Relaxed structures: amorphous Ga30Ge8Te54Se8

A learned potential made each cell by melting and quenching, and DFT then relaxed it at 0 K.

A cell of the glass, with its volume free (30 Ga, 8 Ge, 8 Se and 54 Te atoms), relaxed in r2SCAN+rVV10:
100
Lattice="14.7019 0 0 0 14.7019 0 0 0 14.7019" pbc="T T T"
Ga 3.252 0.751 0.072
Te 6.566 5.151 0.13
Te 7.598 1.447 0.206
Ga 4.185 3.962 0.152
Te 13.679 7.219 0.414
Te 5.71 9.025 0.504
Te 2.963 6.261 0.591
Te 10.315 8.153 0.578
Te 0.039 3.302 0.865
Ga 7.123 13.555 0.862
Ga 2.847 12.18 0.983
Se 11.859 0.342 1.13
Ge 8.278 9.743 1.063
Te 1.058 14.216 1.158
Ge 0.042 9.361 1.362
Ge 0.625 5.788 2.114
Ge 5.297 6.724 2.088
Te 4.043 2.199 2.185
Ga 12.809 2.345 2.355
Te 13.026 11.14 2.374
Te 10.732 3.958 2.507
Ga 6.574 1.509 2.678
Ga 11.123 9.278 2.78
Te 4.272 11.819 3.067
Te 7.198 13.866 3.436
Te 1.402 8.644 3.469
Te 8.968 10.596 3.576
Se 8.376 6.698 3.726
Te 7.178 3.48 4.248
Ga 10.559 6.006 4.28
Se 12.195 7.794 4.47
Ga 2.501 10.845 4.59
Ga 9.644 2.827 4.654
Se 10.408 0.56 4.752
Te 13.272 1.227 4.787
Te 3.901 5.295 4.874
Ge 14.132 10.304 4.858
Se 14.367 5.155 4.993
Te 0.639 12.793 5.044
Te 1.687 1.739 5.073
Ga 8.199 8.537 5.209
Te 5.689 9.098 5.618
Ga 1.722 4.366 5.937
Ga 13.146 3.519 6.193
Te 4.846 13.308 6.338
Te 10.653 4.516 6.475
Ge 5.581 3.154 6.576
Ga 4.945 6.837 6.738
Ga 11.66 8.245 6.936
Te 2.186 9.746 6.949
Te 8.598 12.265 6.924
Ga 9.483 0.058 7.037
Ge 1.643 0.992 7.591
Te 9.22 8.294 7.576
Te 12.726 10.588 7.597
Te 6.901 5.353 7.693
Te 0.942 13.155 7.894
Ga 3.803 11.574 7.986
Te 7.694 1.625 8.081
Se 13.337 6.931 8.246
Ga 5.527 0.08 8.327
Te 11.798 14.318 8.375
Te 14.374 2.568 8.46
Te 1.558 4.824 8.521
Ga 10.629 11.854 8.589
Te 3.267 7.306 8.796
Te 5.81 9.773 8.867
Te 3.666 1.789 9.057
Ga 7.418 11.847 9.352
Te 11.128 3.211 9.618
Ga 13.418 8.944 9.7
Ga 12.558 5.505 10.199
Ga 6.632 5.574 10.362
Ge 3.862 12.206 10.363
Se 5.955 13.572 10.402
Te 1.071 9.574 10.521
Ga 11.817 0.879 10.707
Te 9.468 11.25 10.774
Se 10.668 6.62 11.063
Te 4.12 5.903 11.215
Te 1.919 13.596 11.415
Te 6.867 3.273 11.51
Te 7.717 7.703 11.501
Ga 9.385 2.939 11.57
Te 4.971 10.188 11.584
Te 14.585 5.281 11.78
Te 11.935 8.693 11.807
Te 9.688 0.258 12.092
Te 13.993 1.198 12.174
Ga 0.543 11.463 12.217
Te 3.141 2.557 12.943
Te 12.859 11.993 13.104
Ga 13.359 3.571 13.242
Ga 5.853 7.145 13.156
Te 10.74 3.971 13.661
Te 4.755 13.338 14.205
Ga 13.614 14.207 14.206
Te 1.879 10.176 14.293
Ga 10.219 1.471 14.401
Te 8.759 11.904 14.411

A cell of the glass, with its volume free (30 Ga, 8 Ge, 8 Se and 54 Te atoms), relaxed in r2SCAN+rVV10:
100
Lattice="14.7028 0 0 0 14.7028 0 0 0 14.7028" pbc="T T T"
Te 2.397 2.179 0.125
Te 10.955 3.453 0.104
Se 1.544 12.709 0.299
Te 6.398 6.467 0.401
Te 11.954 11.345 0.44
Te 13.305 0.404 0.494
Te 9.282 14.276 0.489
Te 6.487 2.391 0.779
Te 14.322 6.41 1.124
Ga 3.85 6.672 1.053
Ga 9.107 2.125 1.386
Te 2.472 8.806 1.98
Te 11.89 6.332 2.498
Te 6.925 12.027 2.676
Te 3.376 4.979 2.937
Te 14.395 2.806 3.147
Ga 0.825 5.203 3.084
Te 9.709 9.329 3.215
Te 4.25 12.295 3.216
Te 13.656 10.022 3.315
Se 10.799 13.038 3.511
Te 0.638 13.656 3.586
Ga 12.13 3.9 3.661
Te 9.922 2.379 3.847
Te 3.705 1.534 3.89
Te 8.966 6.634 3.872
Ga 3.845 9.82 4.114
Te 6.735 4.509 4.311
Ga 13.047 7.78 4.502
Ga 7.705 10.408 4.588
Te 5.948 8.478 4.656
Ga 11.147 0.163 4.926
Ge 11.37 11.101 5.023
Se 0.423 6.643 5.084
Ga 0.153 11.516 5.057
Te 7.012 0.016 5.21
Ge 4.413 14.129 5.186
Ga 5.707 2.372 5.343
Te 13.846 0.383 5.491
Te 1.977 9.869 6.039
Ga 10.143 6.149 6.201
Te 11.999 4.079 6.297
Te 1.531 3.121 6.596
Ga 14.449 4.984 6.709
Te 11.649 8.185 6.652
Ga 6.341 5.137 6.815
Te 8.958 11.312 6.805
Te 13.301 12.602 6.884
Te 4.235 6.608 7.215
Ga 8.389 13.819 7.318
Te 3.006 13.983 7.335
Te 10.45 0.63 7.414
Se 5.495 2.932 7.717
Ga 3.187 11.409 7.773
Ga 3.428 4.269 7.852
Te 5.621 10.612 7.977
Te 8.538 5.504 8.145
Te 14.356 5.994 9.248
Te 14.209 1.431 9.354
Te 13.19 9.783 9.4
Te 6.833 14.547 9.478
Te 11.605 5.44 9.59
Te 8.808 8.697 9.57
Te 2.454 7.846 9.744
Se 1.736 11.582 9.816
Ge 6.038 12.046 10.085
Ga 11.399 8.075 10.294
Ga 0.355 3.661 10.395
Te 2.973 3.514 10.597
Ge 0.713 9.511 10.701
Ge 8.172 10.977 10.899
Se 5.746 6.779 11.101
Te 10.368 12.314 11.116
Ga 3.774 11.986 11.178
Te 10.71 1.333 11.276
Te 7.197 3.772 11.434
Te 2.997 14.556 11.364
Ge 0.305 0.314 11.525
Ga 8.012 1.27 11.539
Se 13.819 12.991 11.683
Ga 7.764 7.766 11.861
Ga 11.296 3.964 11.966
Ga 3.746 7.677 12
Te 13.937 4.116 12.747
Te 11.587 7.925 12.943
Te 9.47 6.074 12.959
Te 4.244 10.098 13.047
Ga 3.48 4.107 13.123
Ga 10.611 10.557 13.096
Te 0.057 9.417 13.221
Te 7.96 9.993 13.391
Ga 0.112 1.759 13.53
Ge 5.895 4.311 13.683
Se 2.498 6.296 13.673
Ge 7.211 0.464 13.772
Ga 11.125 0.971 13.869
Ga 13.859 12.765 14.05
Ga 3.143 14.431 13.952
Te 5.49 13.281 14.189
Ga 2.106 10.357 14.542

A cell of the glass, with its volume free (30 Ga, 8 Ge, 8 Se and 54 Te atoms), relaxed in r2SCAN+rVV10:
100
Lattice="14.7739 0 0 0 14.7739 0 0 0 14.7739" pbc="T T T"
Te 7.138 6.492 0.136
Te 4.81 9.811 0.325
Ga 4.39 0.687 0.422
Te 10.675 7.76 0.368
Te 2.909 6.068 0.613
Te 5.939 2.801 0.728
Te 12.71 11.423 0.951
Ga 0.096 9.919 1.121
Ga 12.822 6.692 1.53
Se 12.319 2.259 1.668
Ga 14.364 0.993 1.832
Ge 5.211 7.536 1.839
Te 2.076 11.399 1.81
Ga 10.799 9.94 1.959
Te 1.616 2.824 2.081
Se 14.736 7.88 2.44
Te 8.73 11.545 2.367
Te 3.959 14.161 2.669
Te 8.846 3.462 3.003
Te 10.416 13.596 3.177
Ga 6.415 2.504 3.328
Te 11.49 5.838 3.529
Te 7.424 8.178 3.637
Ge 12.794 12.091 3.717
Ga 12.727 3.559 3.818
Ga 2.187 0.826 3.917
Te 3.268 7.696 4.067
Ga 2.664 10.258 4.089
Ga 7.702 5.596 4.176
Te 14.517 14.697 4.19
Te 6.341 0.121 4.359
Te 0.5 4.244 4.448
Te 5.212 4.546 4.507
Te 11.425 9.525 4.498
Ga 13.871 8.599 4.642
Se 0.414 10.608 5.126
Te 4.834 11.134 5.317
Ga 5.416 8.556 5.395
Se 11.902 2.158 5.523
Ga 9.644 2.834 5.464
Ga 9.898 13.423 5.799
Te 3.305 1.679 6.116
Te 14.386 6.804 6.448
Te 8.475 11.296 6.381
Te 8.408 0.73 6.468
Te 8.934 5.188 6.539
Ge 1.329 3.134 6.893
Ga 6.308 4.778 6.939
Te 12.187 12.666 7.04
Te 1.566 13.367 7.136
Ga 1.094 10.874 7.493
Te 5.719 7.237 7.632
Te 2.698 8.856 7.942
Ga 10.431 10.911 8.043
Te 5.698 13.119 7.985
Te 10.885 8.276 8.256
Te 14.226 2.443 8.52
Te 6.274 2.757 8.486
Se 2.482 4.62 8.546
Ge 13.535 8.019 8.592
Ga 3.299 13.568 8.975
Se 10.637 0.892 9.322
Te 14.246 10.373 9.506
Ga 11.776 13.641 9.515
Te 6.643 10.057 9.604
Ga 4.118 3.163 9.813
Ga 3.968 9.909 9.981
Ge 13.99 6.121 10.188
Ge 0.744 3.977 10.323
Se 10.439 11.668 10.349
Te 7.04 14.099 10.272
Te 11.679 5.067 10.63
Te 3.031 0.863 10.661
Ga 10.372 7.313 10.731
Te 14.059 13.627 10.712
Te 7.996 6.292 10.799
Ga 8.074 11.748 11.102
Te 3.001 12.011 11.178
Te 3.958 7.581 11.332
Ge 6.547 8.279 11.55
Ga 10.7 1.231 11.676
Te 8.785 2.951 11.799
Ga 4.851 13.935 11.76
Te 5.247 4.236 11.926
Se 12.973 2.144 12.316
Ge 13.857 7.247 12.477
Te 11.661 8.857 12.626
Ga 13.136 14.495 13.002
Te 0.752 9.25 13.366
Te 8.675 10.883 13.51
Te 10.613 14.142 13.496
Ga 3.167 8.125 13.799
Ga 6.989 8.902 13.873
Te 2.331 1.93 14.064
Ga 3.937 4.028 14.121
Te 5.851 13.665 14.073
Ga 12.082 3.369 14.201
Te 9.516 3.865 14.246
Te 13.962 5.307 14.377
Te 0.227 14.069 14.759

A cell of the glass, with its volume free (30 Ga, 8 Ge, 8 Se and 54 Te atoms), relaxed in r2SCAN+rVV10:
100
Lattice="14.7435 0 0 0 14.7435 0 0 0 14.7435" pbc="T T T"
Te 0.097 4.692 0.11
Te 12.028 8.741 0.195
Te 6.725 2.986 0.602
Te 13.923 11.61 0.562
Te 14.207 1.266 0.659
Ga 8.688 12.484 0.65
Te 4.679 6.665 0.772
Ga 2.436 8.195 0.783
Te 12.266 4.704 1.196
Ge 5.517 10.585 1.416
Te 6.297 13.263 1.667
Ge 13.456 13.785 1.846
Te 2.645 10.475 2.138
Te 9.411 0.933 2.412
Te 9.246 4.306 2.646
Ge 12.712 7.086 2.649
Se 10.047 11.634 2.55
Te 3.03 3.994 2.748
Te 0.796 7.011 2.681
Te 9.384 7.227 2.714
Ge 6.67 7.462 2.665
Ga 5.563 3.226 2.893
Ga 11.221 13.852 3.021
Te 1.862 1.488 3.529
Te 0.71 13.465 3.594
Ga 1.128 9.322 3.909
Te 6.366 9.835 4.002
Se 12.585 2.146 4.187
Te 6.614 5.307 4.415
Te 13.382 10.095 4.399
Ga 8.497 11.357 4.42
Ga 8.183 0.644 4.676
Te 5.705 1.384 4.717
Ga 10.886 3.842 4.666
Ga 0.04 2.611 5.082
Ga 2.866 4.486 5.32
Te 11.909 6.154 5.319
Ga 13.891 12.575 5.407
Ge 9.309 7.089 5.478
Te 4.389 6.633 5.646
Te 11.461 13.446 5.695
Se 7.923 13.205 5.756
Te 0.4 5.092 5.872
Te 10.085 9.666 5.914
Te 4.348 12.453 6.322
Te 9.468 2.396 6.412
Te 1.901 8.877 6.422
Ge 11.94 1.182 6.667
Ga 14.145 9.667 6.934
Te 3.473 2.765 7.236
Te 0.012 1.332 7.418
Ga 2.414 11.277 7.528
Te 14.656 12.162 7.873
Ga 4.449 5.102 8.021
Te 6.156 9.333 8.071
Te 12.217 4.095 8.503
Te 6.964 4.947 8.473
Ga 10.623 9.194 8.455
Ga 5.41 13.345 8.483
Te 7.254 0.488 8.569
Ge 0.298 3.804 8.573
Te 13.015 8.165 8.613
Se 11.468 0.223 9.193
Te 2.643 6.47 9.449
Ga 7.074 7.281 9.526
Ga 4.15 8.694 9.656
Te 10.748 11.523 9.653
Se 2.489 10.447 9.871
Se 9.47 7.607 9.963
Te 3.4 14.356 10.009
Ge 9.386 14.006 10.225
Ga 11.382 2.344 10.29
Ga 10.742 5.478 10.329
Te 6.461 11.557 10.297
Ga 5.708 0.807 10.721
Te 9.19 3.524 11.094
Ga 3.902 12.01 11.135
Te 1.038 2.569 11.362
Te 5.452 3.215 11.42
Te 13.987 13.293 11.67
Te 12.804 6.266 11.802
Te 5.605 7.958 11.769
Ga 3.277 6.66 12.07
Te 11.471 10.076 12.128
Te 6.844 13.847 12.341
Ga 13.912 3.979 12.485
Se 12.165 2.259 12.631
Ga 14.255 0.828 12.767
Te 1.51 8.328 13.075
Ga 12.274 12.323 13.406
Te 8.818 6.46 13.569
Te 3.491 11.569 13.603
Ga 4.69 2.566 13.802
Ga 9.62 8.903 13.786
Te 3.099 4.778 13.881
Ga 11.365 6.341 14.036
Te 10.363 13.985 14.03
Te 7.641 10.482 14.097
Ga 4.857 13.703 14.151
Se 3.296 0.737 14.349

A cell of the glass, with its volume free (30 Ga, 8 Ge, 8 Se and 54 Te atoms), relaxed in r2SCAN+rVV10:
100
Lattice="14.6659 0 0 0 14.6659 0 0 0 14.6659" pbc="T T T"
Ga 0.505 7.439 0.004
Te 5.154 5.636 0.061
Ge 10.564 0.583 0.514
Te 2.083 4.038 0.601
Te 13.402 5.673 0.573
Ge 5.744 9.739 1.01
Te 13.826 12.16 1.123
Ga 11.497 7.286 1.247
Te 6.17 3.309 1.381
Te 9.446 5.533 1.628
Te 9.148 11.789 1.604
Ge 1.993 1.778 1.803
Te 1.901 8.854 1.805
Te 4.816 12.044 1.86
Ge 4.424 7.692 1.97
Te 8.08 9.292 2.186
Te 11.221 2.426 2.401
Te 7.892 0.545 2.641
Ga 7.056 12.767 2.977
Te 11.892 9.064 3.16
Ga 13.896 13.551 3.277
Te 14.485 1.503 3.393
Te 4.037 1.242 3.469
Ga 10.143 0.78 4.072
Ge 2.654 7.48 4.065
Te 5.746 5.388 4.289
Te 1.68 4.421 4.374
Ga 9.485 5.492 4.356
Te 11.488 13.147 4.396
Te 4.249 9.723 4.535
Te 1.41 12.621 4.628
Te 12.035 5.01 4.675
Ga 1.842 0.57 4.871
Ga 4.022 3.506 4.977
Ga 12.77 7.477 5.004
Te 7.944 3.543 5.241
Te 7.612 11.888 5.425
Te 8.703 7.667 5.764
Te 0.6 8.032 5.814
Te 6.375 14.398 6.258
Te 10.133 1.928 6.442
Ga 6.218 6.824 6.45
Ga 1.074 5.566 6.645
Se 13.231 10.944 6.711
Ge 5.273 11.814 7.045
Ga 12.041 13.137 6.995
Ga 0.441 12.451 7.084
Te 4.617 8.747 7.157
Te 4.731 2.317 7.262
Te 2.228 1.063 7.454
Te 13.792 3.908 7.482
Se 11.991 7.793 7.463
Ga 8.622 0.162 7.704
Se 13.967 14.418 7.791
Ga 9.052 6.507 8.129
Te 9.956 12.737 8.411
Te 6.728 5.189 8.464
Te 2.83 5.335 8.528
Te 2.243 11.302 8.623
Ga 13.084 9.605 8.724
Ga 12.528 5.825 8.778
Ga 1.293 3.303 8.883
Se 10.385 4.806 9.156
Te 0.789 8.689 9.602
Te 6.558 11.821 9.679
Te 7.714 1.34 9.909
Te 8.947 8.427 9.988
Se 11.679 1.6 10.132
Ga 6.792 6.951 10.455
Te 4.487 8.065 10.511
Se 11.852 10.424 10.527
Te 3.621 0.285 10.608
Ga 2.127 12.833 10.781
Ga 6.087 14.13 10.858
Te 13.76 6.616 10.977
Ga 9.855 0.757 11.448
Te 0.707 3.011 11.428
Ga 5.176 10.38 11.397
Ge 10.259 6.422 11.45
Ga 13.472 1.136 11.573
Te 14.293 13.236 11.566
Te 5.02 3.146 12.084
Ga 12.494 8.744 12.094
Ga 1.495 9.119 12.194
Te 7.861 5.416 12.34
Te 10.317 13.037 12.409
Te 3.033 11.241 12.7
Se 2.233 7.012 13.024
Ga 2.707 2.521 13.193
Te 7.006 10.038 13.283
Te 9.356 2.395 13.489
Te 6.18 14.054 13.542
Se 14.233 9.545 13.598
Ga 6.732 2.019 13.81
Te 10.496 8.554 13.775
Ga 8.247 12.417 13.794
Ga 14.5 13.976 14.135
Te 13.073 1.524 14.156
Te 2.421 0.131 14.448
Ge 7.717 6.961 14.644

A cell of the glass, with its volume free (30 Ga, 8 Ge, 8 Se and 54 Te atoms), relaxed in r2SCAN+rVV10:
100
Lattice="14.7308 0 0 0 14.7308 0 0 0 14.7308" pbc="T T T"
Ga 6.38 12.143 0.043
Ga 5.76 1.179 0.337
Te 13.519 9.386 0.37
Ga 1.658 1.843 0.539
Ga 11.489 13.878 0.507
Te 3.355 14.588 0.699
Ga 0.514 11.365 0.81
Te 5.324 3.66 1.03
Te 10.786 1.597 1.06
Se 4.685 10.834 1.07
Ge 2.442 5.529 1.217
Te 10.527 7.226 1.481
Te 7.155 14.102 1.587
Te 9.937 12.052 1.742
Te 13.674 13.173 2.042
Ga 12.218 10.886 2.142
Te 14.597 5.849 2.278
Te 8.549 4.21 2.389
Ge 11.3 4.814 2.538
Ga 14.506 8.481 2.718
Te 1.821 10.171 2.84
Se 1.926 2.3 3.073
Te 5.364 7.345 3.093
Ga 4.13 3.346 3.229
Ge 8.13 6.59 3.586
Se 13.263 2.118 3.722
Ga 0.135 3.808 3.998
Te 12.433 9.195 4.202
Se 5.616 1.842 4.536
Te 3.562 5.66 4.508
Te 8.297 9.543 4.523
Ga 7.797 3.064 4.67
Te 0.51 12.208 4.909
Ga 5.719 9.157 5.025
Te 4.537 11.579 4.975
Te 11.415 5.464 5.2
Te 9.631 1.237 5.28
Ga 11.767 2.91 5.365
Te 8.63 12.27 5.397
Te 7.813 5.323 6.096
Te 12.755 13.301 6.105
Ge 13.811 10.348 6.288
Te 0.519 4.913 6.397
Te 1.523 8.641 6.367
Ga 5.257 5.561 6.539
Ge 2.356 11.059 6.547
Ga 6.282 12.487 6.74
Ga 4.802 1.524 6.819
Te 2.193 0.815 6.859
Te 5.043 8.091 7.397
Se 12.541 2.008 7.529
Ge 7.718 8.523 7.778
Ga 10.136 1.341 7.912
Ga 1.997 3.295 7.884
Ga 9.304 11.895 7.957
Te 6.324 14.655 8.121
Te 4.594 3.722 8.321
Ga 13.592 4.019 8.427
Te 10.808 9.68 8.352
Ga 12.645 13.09 8.693
Te 6.943 10.969 8.854
Te 8.555 2.986 9.046
Te 2.806 11.734 9.001
Se 10.289 13.815 9.105
Ga 2.096 14.228 9.22
Te 11.847 5.765 9.325
Te 12.979 10.738 9.727
Se 0.723 3.641 9.866
Te 14.329 14.609 10.024
Te 7.987 7 10.053
Te 0.664 7.849 10.4
Ga 10.385 3.926 10.626
Ga 9.643 8.921 10.717
Te 2.903 0.924 11.277
Te 11.838 1.914 11.434
Ga 13.347 6.665 11.375
Te 4.416 5.326 11.59
Te 4.35 9.379 11.571
Ga 6.001 7.33 11.761
Te 8.546 11.018 11.84
Ga 2.683 7.26 11.881
Te 8.443 0.25 12.284
Te 5.675 12.764 12.312
Te 11.502 8.367 12.402
Ge 14.323 2.834 12.454
Te 6.328 1.904 12.643
Ga 14.214 13.851 12.637
Te 9.054 4.558 12.873
Te 11.853 12.857 12.895
Ge 3.386 13.726 12.947
Te 1.333 11.958 13.023
Ga 10.013 2.007 13.377
Te 13.383 5.229 13.582
Te 2.071 3.906 13.842
Ga 10.901 6.16 13.845
Ga 4.578 9.059 14.247
Se 14.256 0.991 14.302
Te 6.805 7.599 14.298
Te 2.235 7.822 14.48
Te 8.491 10.208 14.509
